Relaxed structures from a DFT study of the gas-phase protolysis WF6 + (CH3)3CNH2 → W((CH3)3CNH)F5 + HF

They can include metastable forms and fragments. Learned potentials proposed many of the starting structures.

A free molecule (4 C, 5 F, 10 H, 1 N and 1 W atoms, singlet), relaxed in ωB97X-D3(BJ):
21
pbc="F F F"
W 1.077 -2.092 0.148
C -1.156 0.44 -1.3
H -1.494 1.393 -1.737
H -2.04 -0.188 -1.109
H -0.521 -0.068 -2.038
C -0.396 0.711 0.004
C -1.31 1.437 0.999
H -2.217 0.846 1.205
H -1.625 2.408 0.588
H -0.785 1.626 1.949
C 0.867 1.543 -0.245
H 0.588 2.53 -0.646
H 1.422 1.694 0.693
H 1.534 1.057 -0.969
N -0.013 -0.588 0.624
H -0.447 -0.69 1.536
F 2.111 -3.621 -0.186
F 1.454 -1.258 -1.448
F -0.277 -3.04 -0.711
F 0.567 -2.745 1.799
F 2.66 -1.395 0.842

The reactants' complex (4 C, 6 F, 11 H, 1 N and 1 W atoms, singlet), relaxed in ωB97X-D3(BJ):
23
pbc="F F F"
W -2.108 -1.172 0.516
F -0.512 -2.109 0.687
F -1.492 -0.455 2.139
F -3.571 -1.45 1.627
F -3.101 0.377 0.154
F -1.961 -1.138 -1.357
F -2.687 -2.878 0.053
C 1.189 -0.547 -1.302
H 0.669 -0.295 -2.24
H 0.911 -1.569 -1.018
H 2.271 -0.523 -1.497
C 0.852 0.461 -0.202
C 1.286 1.868 -0.638
H 1.026 2.62 0.126
H 2.375 1.9 -0.785
H 0.808 2.157 -1.588
C 1.513 0.106 1.13
H 1.226 0.825 1.915
H 2.606 0.151 1.014
H 1.239 -0.9 1.468
N -0.64 0.508 -0.019
H -1.052 0.86 -0.88
H -0.847 1.204 0.695
